Relaxed surfaces of VMnC (P21212)

Miller indices refer to the conventional cell with roughly a = 4.5 Å, b = 5.0 Å, c = 5.7 Å. A slab's termination, or an adsorbate's site, needn't be the most stable one. Unless it was free, the lattice is the bulk crystal's, which may come from another functional.

A (111) slab (16 C, 16 Mn and 16 V atoms, net moment 26.3 μB), relaxed in r2SCAN with the first 21 atoms held:
48
Lattice="6.6662 0 0 2.9578 6.5554 0 0 0 25.6846" pbc="T T F"
V 3.764 4.6 10.612
V 1.742 2.622 10.811
C 3.708 2.602 11.043
C 5.187 5.932 11.074
V 5.675 2.409 11.174
Mn 3.577 0.714 11.588
C 5.563 0.486 11.723
C 7.041 3.816 11.754
Mn 0.882 0.48 11.989
Mn 8.441 5.131 12.187
Mn 5.641 4.837 12.688
V 3.653 3.204 12.996
V 7.472 2.927 13.47
V 5.45 0.949 13.669
C 0.751 0.929 13.901
C 2.229 4.259 13.932
V 2.717 0.736 14.032
Mn 3.577 5.596 14.446
C 4.084 2.142 14.612
C 5.563 5.368 14.581
Mn 7.548 5.362 14.847
V 0.322 0.497 7.544
V 6.78 6.317 7.945
C 5.195 1.279 8.019
V 4.718 4.307 8.063
C 6.696 4.322 8.066
V 1.916 4.044 8.51
C 1.783 2.057 8.705
Mn 6.488 2.498 8.787
C 3.32 5.515 8.842
Mn 3.835 2.16 9.108
Mn 1.833 0.228 9.388
Mn 5.654 0.048 9.774
V 6.634 4.87 10.15
Mn 5.486 3.458 15.044
Mn 2.669 3.186 15.52
V 7.326 1.48 15.861
V 4.518 1.218 16.314
V 5.458 5.868 16.542
C 5.95 2.61 16.797
V 2.705 5.6 16.888
C 7.42 5.871 16.917
Mn 7.324 3.933 17.121
C 2.552 3.733 17.548
C 1.124 0.285 17.617
Mn 4.505 3.623 17.655
Mn 2.429 1.788 17.76
Mn 6.253 1.335 18.361

A (111) slab (32 C, 32 Mn and 32 V atoms, net moment 54.6 μB), relaxed in r2SCAN with the first 40 atoms held:
96
Lattice="6.6662 0 0 -0.7505 13.1107 0 0 0 25.9926" pbc="T T F"
C 3.708 2.602 11.043
C 0 9.157 11.043
C 5.187 5.932 11.074
C 1.479 12.487 11.074
V 5.675 2.409 11.174
V 1.967 8.965 11.174
Mn 3.577 0.714 11.588
Mn -0.131 7.27 11.588
C 5.563 0.486 11.723
C 1.854 7.041 11.723
C 0.375 3.816 11.754
C 3.333 10.371 11.754
Mn 0.882 0.48 11.989
Mn 3.839 7.035 11.989
Mn 1.775 5.131 12.187
Mn 4.733 11.686 12.187
Mn 5.641 4.837 12.688
Mn 1.933 11.393 12.688
V 3.653 3.204 12.996
V -0.055 9.76 12.996
V 0.806 2.927 13.47
V 3.764 9.482 13.47
V 5.45 0.949 13.669
V 1.742 7.504 13.669
C 0.751 0.929 13.901
C 2.229 4.259 13.932
C 3.708 7.484 13.901
C 5.187 10.814 13.932
V 2.717 0.736 14.032
V 5.675 7.291 14.032
Mn 3.577 5.596 14.446
Mn -0.131 12.152 14.446
C 4.084 2.142 14.612
C 5.563 5.368 14.581
C 0.375 8.698 14.612
C 1.854 11.923 14.581
Mn 0.882 5.362 14.847
Mn 3.839 11.917 14.847
Mn 5.484 3.458 15.045
Mn 1.775 10.013 15.045
V 0.301 0.496 7.524
V 3.071 12.857 7.922
C 5.182 1.275 8.007
V 0.166 6.297 8.014
C 3.003 10.837 8.036
C 0.02 4.308 8.064
V 4.698 4.306 8.139
V 1.024 10.84 8.096
C 1.435 7.847 8.179
V 1.923 4.032 8.513
V 4.893 10.643 8.498
C 1.793 2.038 8.665
Mn 2.872 8.941 8.699
Mn 6.491 2.488 8.77
C 3.283 5.505 8.792
C 4.843 8.686 8.755
C -0.364 12.095 8.832
Mn 3.834 2.154 9.103
Mn 0.108 8.765 9.135
Mn 4.7 6.815 9.326
Mn 1.848 0.23 9.382
Mn 1.975 6.605 9.716
Mn 5.652 0.054 9.766
V 2.91 11.402 10.131
V -0.064 4.88 10.15
V 3.77 4.576 10.59
V 0.061 11.162 10.588
V 1.729 2.664 10.737
V 4.702 9.214 10.795
Mn 2.683 3.198 15.527
Mn 5.63 9.75 15.534
V 0.688 1.441 15.879
V 3.622 8.033 15.87
V 4.526 1.242 16.293
V 0.8 7.77 16.317
V 5.46 5.865 16.544
V 1.693 12.382 16.487
C 5.938 2.574 16.799
C 2.223 9.147 16.799
C 3.678 12.367 16.803
V 2.7 5.582 16.9
C 0.751 5.864 16.917
V 5.647 12.172 16.994
Mn 0.641 3.916 17.132
Mn 3.615 10.441 17.166
C 2.544 3.728 17.564
C 4.083 6.83 17.621
C 5.515 10.285 17.597
C 1.184 0.265 17.723
Mn 2.415 1.812 17.726
Mn 4.501 3.589 17.736
Mn 0.802 10.186 17.678
Mn 5.396 8.335 17.778
Mn 6.334 1.383 18.405
Mn 2.551 7.885 18.367
V 3.852 0.053 18.581

A (101) slab (12 C, 12 Mn and 12 V atoms, net moment 23.8 μB), relaxed in r2SCAN:
36
Lattice="4.972 0 0 0 7.1918 0 0 0 24.1476" pbc="T T F"
Mn 4.118 3.335 7.212
V 1.078 0.571 7.423
C 2.291 2.624 7.841
C 2.508 6.362 7.946
V 1.682 4.499 8.123
Mn 3.366 0.982 8.21
C 4.96 3.989 8.96
V 4.047 5.782 8.998
C 0.03 0.339 9.104
Mn 0.75 2.195 9.167
V 3.262 3.192 9.775
Mn 1.668 6.738 9.868
Mn 4.143 0.781 10.803
V 0.877 4.443 10.773
Mn 3.355 5.403 11.537
V 1.63 1.786 11.568
C 2.495 3.635 11.602
C 2.49 7.161 11.605
C 0.009 1.153 12.545
C 0.004 4.818 12.543
V 4.116 3.001 12.579
Mn 0.869 6.576 12.611
Mn 1.657 4.007 13.344
V 3.363 0.344 13.375
Mn 4.154 5.241 14.279
V 0.776 1.596 14.373
Mn 3.236 2.593 14.98
C 2.516 4.448 15.044
V 1.561 6.198 15.15
C 2.474 0.799 15.187
Mn 0.88 3.806 15.937
V 4.168 0.289 16.025
C 0.022 5.617 16.201
C 4.777 2.164 16.307
V 3.564 4.217 16.724
Mn 1.632 1.452 16.935

A (212) slab (28 C, 28 Mn and 28 V atoms, net moment 50.2 μB), relaxed in r2SCAN with the first 36 atoms held:
84
Lattice="7.1918 0 0 -2.7417 10.5396 0 0 0 27.1364" pbc="T T F"
V 1.788 0.334 11.529
Mn 3.988 5.605 11.618
Mn -1.942 8.246 11.635
V 2.999 3.031 11.705
C 1.155 2.171 11.91
C 4.799 2.184 11.946
C 0.891 10.074 11.906
C 4.439 10.062 11.87
Mn 2.665 9.249 12.123
V 0.364 3.968 12.175
V 1.681 6.62 12.223
Mn 6.572 1.391 12.256
V -0.953 6.183 13.177
Mn 3.988 0.914 13.265
Mn 5.25 3.555 13.282
V 0.257 8.879 13.352
C 4.439 5.371 13.518
C 0.891 5.383 13.553
C -1.586 8.02 13.558
C 2.057 8.032 13.593
Mn 2.665 4.558 13.771
V -2.377 9.816 13.823
V 1.681 1.929 13.871
Mn 3.831 7.24 13.904
V 6.239 1.491 14.824
Mn 1.246 6.763 14.913
Mn 2.508 9.404 14.93
V 0.257 4.188 15
C 0.891 0.692 15.201
C 4.439 0.68 15.166
C 2.057 3.341 15.241
C 5.605 3.329 15.206
Mn -0.076 10.407 15.419
V 4.815 5.125 15.471
V -1.06 7.777 15.519
Mn 3.831 2.549 15.552
V -2.257 9.995 7.526
Mn 0.597 7.096 8.259
C -0.152 9.052 8.322
V 1.754 9.722 8.421
C 3.975 1.069 8.509
C 0.553 1.174 8.487
V 5.815 1.853 8.531
C 3.611 8.863 8.485
Mn 2.22 0.344 9.015
V 3.148 2.801 8.986
V 5.044 5.316 9.049
Mn -1.772 8.116 9.01
Mn 4.07 10.354 9.928
Mn 0.811 2.396 9.975
C -0.115 4.243 10.035
V 1.714 4.972 9.979
V 3.009 7.734 9.973
C 3.64 4.277 10.22
C 1.209 6.859 10.225
C 4.781 6.863 10.353
V 0.457 8.733 10.428
Mn 5.41 3.35 10.513
V 4.421 0.766 10.572
Mn -0.567 6.167 10.659
Mn 1.294 2.077 16.542
V 3.472 7.391 16.502
Mn 2.5 4.712 16.603
V -2.497 10.029 16.644
C 1.683 6.544 16.789
C 5.274 6.551 16.881
C -0.675 9.202 16.884
Mn -0.132 5.765 16.988
C 2.93 9.202 17.017
V 4.864 0.468 17.126
Mn 1.121 8.449 17.127
V 6.056 3.21 17.195
Mn 2.466 0.065 18.23
V 3.479 2.679 18.187
V 4.726 5.233 18.232
Mn -1.387 7.927 18.287
Mn -0.102 1.16 18.601
C 1.743 1.824 18.61
C 5.189 1.75 18.622
Mn 1.058 3.617 18.644
C 2.874 4.498 18.666
C -0.57 4.772 18.715
V 1.495 6.062 18.711
Mn 5.781 3.25 19.771

A (120) slab (20 C, 20 Mn and 20 V atoms, net moment 36.7 μB), relaxed in r2SCAN with the first 23 atoms held:
60
Lattice="5.6572 0 0 0 10.178 0 0 0 24.5669" pbc="T T F"
V 0.803 7.247 10.33
Mn 3.6 7.162 10.315
Mn 2.057 2.141 10.353
C 0.703 0.723 10.534
C 2.186 5.812 10.534
V 0.803 4.376 10.737
Mn 2.057 9.482 10.715
Mn 3.6 4.462 10.753
V 4.854 9.54 10.779
C 3.471 2.66 11.618
C 4.954 7.749 11.618
V 0.803 0.944 12.499
Mn 3.6 0.859 12.484
Mn 2.057 6.016 12.522
V 4.854 5.958 12.457
C 0.703 4.597 12.703
C 2.186 9.686 12.703
Mn 2.057 3.179 12.884
V 4.854 3.237 12.949
V 0.803 8.251 12.906
Mn 3.6 8.336 12.922
C 4.954 1.446 13.788
C 3.471 6.535 13.788
C 4.932 0.016 7.486
C 3.05 4.607 7.716
Mn 3.915 2.967 8.047
C 2.33 1.82 8.223
C 0.575 6.969 8.223
Mn 1.995 8.393 8.178
V 4.901 8.41 8.218
V 1.24 3.469 8.263
V 0.735 0.619 8.53
V 4.709 5.577 8.541
Mn 3.572 0.47 8.634
Mn 1.965 5.749 8.635
C 5.116 3.839 9.362
C 3.429 8.917 9.443
V 4.887 2.094 10.316
V 4.86 9.841 14.643
Mn 3.591 4.729 14.658
V 0.798 4.819 14.658
Mn 2.067 9.897 14.672
C 2.18 3.387 14.852
C 0.709 8.471 14.874
V 0.758 1.988 15.101
Mn 3.571 2.028 15.09
Mn 2.053 7.046 15.101
V 4.853 7.094 15.089
C 3.489 0.222 16.001
C 4.949 5.307 15.965
V 4.807 3.508 16.768
Mn 3.601 8.601 16.815
V 0.773 8.743 16.844
Mn 2.032 3.645 16.881
V 4.99 0.834 17.147
Mn 2.065 0.844 17.179
C 0.676 2.235 17.22
V 0.784 5.942 17.165
Mn 3.512 5.941 17.223
C 2.175 7.378 17.295

A (112) slab (20 C, 20 Mn and 20 V atoms, net moment 39 μB), relaxed in r2SCAN with the first 21 atoms held:
60
Lattice="6.6662 0 0 -0.7505 8.7108 0 0 0 25.2623" pbc="T T F"
V 3.764 2.728 10.709
Mn 0.131 7.095 10.657
C 0.375 1.612 11.53
C 5.187 3.835 11.582
Mn 1.775 2.712 12.371
V 4.699 6.986 12.398
V 3.653 0.627 12.503
Mn -0.131 4.929 12.506
C 1.854 4.669 12.559
C 0 6.891 12.611
Mn 5.641 2.271 12.748
V 1.967 6.666 12.672
Mn 3.839 4.576 12.808
V 0.806 0.209 12.86
C 2.229 1.316 13.733
C 3.333 7.805 13.681
Mn 5.484 0.194 14.521
V 1.742 4.468 14.549
C 5.563 2.151 14.71
Mn 3.577 2.411 14.657
V -0.055 6.819 14.654
C 1.878 1.203 8.085
Mn -0.038 1.607 8.149
C 0.096 3.512 8.129
V 4.743 3.577 8.117
C 5.043 8.694 8.068
V 2.866 5.718 8.237
Mn 0.435 8.08 8.236
Mn 3.925 0.958 8.344
V 1.989 3.079 8.483
Mn 4.796 6.962 8.535
V 0.035 5.371 8.676
C 1.482 6.581 9.263
C 3.329 4.223 9.429
V 1.786 0.946 10.201
V -0.047 3.147 10.297
Mn 4.755 5.194 10.296
V 5.713 0.447 10.384
C 3.758 0.726 10.438
C 4.775 7.154 10.432
Mn 2.796 7.493 10.376
Mn 1.904 4.924 10.603
V 5.686 4.152 14.849
C 3.713 4.383 14.791
Mn 1.933 8.487 14.902
Mn 0.89 2.029 14.967
V 3.785 6.406 14.999
C 0.377 5.273 15.895
C 5.197 7.534 15.898
Mn 1.777 6.441 16.595
V 5.49 2.056 16.704
Mn -0.078 8.644 16.689
V 3.571 4.277 16.827
V 2.664 1.578 16.994
V 0.9 3.793 17.03
C 1.814 8.309 17.026
C 0.737 1.831 17.118
Mn 5.563 5.921 17.058
Mn 3.769 8.206 17.101
C 4.022 2.683 17.74

A (120) slab (40 C, 40 Mn and 40 V atoms, net moment 71.3 μB), relaxed in r2SCAN:
120
Lattice="10.178 0 0 0 11.3144 0 0 0 25.4059" pbc="T T F"
C 10.071 6.354 7.463
C 4.546 8.358 7.777
Mn 3.184 2.017 8.135
C 1.794 3.411 8.061
Mn 2.927 7.464 8.101
Mn 8.294 3.606 8.179
C 6.89 5.071 8.183
V 8.314 6.431 8.2
C 1.74 9.031 8.183
Mn 8.399 9.277 8.168
C 7.024 10.678 8.193
V 8.424 0.708 8.295
V 3.303 4.714 8.267
V 3.425 10.058 8.316
Mn 5.547 3.622 8.505
V 0.567 4.918 8.498
V 5.536 6.624 8.505
V 5.694 0.811 8.626
Mn 0.536 2.057 8.577
Mn 0.415 7.73 8.592
V 0.448 10.522 8.579
Mn 5.775 9.341 8.685
C 3.857 0.544 9.313
C 8.954 2.238 9.449
C 3.822 6.282 9.428
C 8.893 7.883 9.468
V 2.14 0.745 10.289
Mn 7.141 2.087 10.312
Mn 2.105 3.555 10.27
V 7.192 4.926 10.268
V 2.042 6.439 10.33
Mn 7.133 7.745 10.329
Mn 2.095 9.197 10.306
V 7.321 10.59 10.3
C 5.802 3.499 10.542
C 0.691 4.925 10.481
C 0.721 10.593 10.526
Mn 4.473 2.04 10.636
C 5.851 9.186 10.581
Mn 9.444 3.616 10.739
Mn 4.433 7.737 10.685
V 9.552 0.82 10.763
V 4.363 4.861 10.751
V 9.493 6.444 10.779
Mn 9.487 9.25 10.764
V 4.394 10.53 10.753
C 7.775 0.707 11.633
C 2.677 2.19 11.575
C 7.707 6.356 11.63
C 2.646 7.862 11.626
V 5.985 0.809 12.471
Mn 0.869 2.064 12.475
Mn 6.021 3.618 12.518
V 0.937 4.87 12.46
V 5.946 6.472 12.502
Mn 0.841 7.718 12.479
Mn 6.039 9.265 12.533
V 0.985 10.51 12.494
C 9.68 3.484 12.69
C 4.584 4.956 12.697
C 9.692 9.141 12.716
C 4.611 10.613 12.709
V 3.249 0.815 12.904
Mn 8.353 2.061 12.927
Mn 3.156 3.607 12.873
V 8.21 4.853 12.912
V 3.21 6.467 12.935
Mn 8.326 7.721 12.931
Mn 3.174 9.276 12.888
V 8.258 10.527 12.946
C 1.488 0.698 13.776
C 6.549 2.205 13.78
C 1.42 6.364 13.773
C 6.518 7.847 13.831
V 9.88 0.787 14.627
Mn 9.886 3.592 14.642
V 9.821 6.477 14.643
Mn 4.762 2.08 14.721
V 4.801 4.873 14.653
Mn 9.929 9.274 14.667
V 4.832 10.518 14.655
C 3.344 3.529 14.825
Mn 4.722 7.697 14.77
C 8.474 4.936 14.88
C 3.393 9.157 14.863
C 8.504 10.582 14.925
V 7.152 0.782 15.076
Mn 2.062 2.088 15.077
Mn 7.1 3.54 15.1
V 1.874 4.933 15.106
V 7.055 6.402 15.117
Mn 2.053 7.744 15.094
Mn 7.09 9.212 15.136
V 2.003 10.584 15.138
C 0.302 2.226 15.938
C 5.373 0.625 15.978
C 0.241 7.895 15.957
C 5.338 6.202 16.093
Mn 3.42 3.684 16.721
Mn 8.78 2.073 16.813
V 8.747 4.865 16.827
V 3.501 6.468 16.78
Mn 8.659 7.714 16.829
V 3.658 0.967 16.901
Mn 3.648 9.279 16.901
V 8.627 10.575 16.908
V 5.77 4.4 17.089
V 0.771 6.366 17.111
V 5.892 10.371 17.139
V 0.881 0.774 17.206
C 7.455 3.373 17.223
Mn 0.795 3.62 17.238
C 2.171 5.021 17.213
Mn 0.901 9.263 17.227
C 2.305 10.729 17.223
Mn 6.267 1.807 17.305
Mn 6.01 7.674 17.271
C 7.401 9.068 17.345
C 4.649 2.701 17.629
C 9.302 0.696 17.943
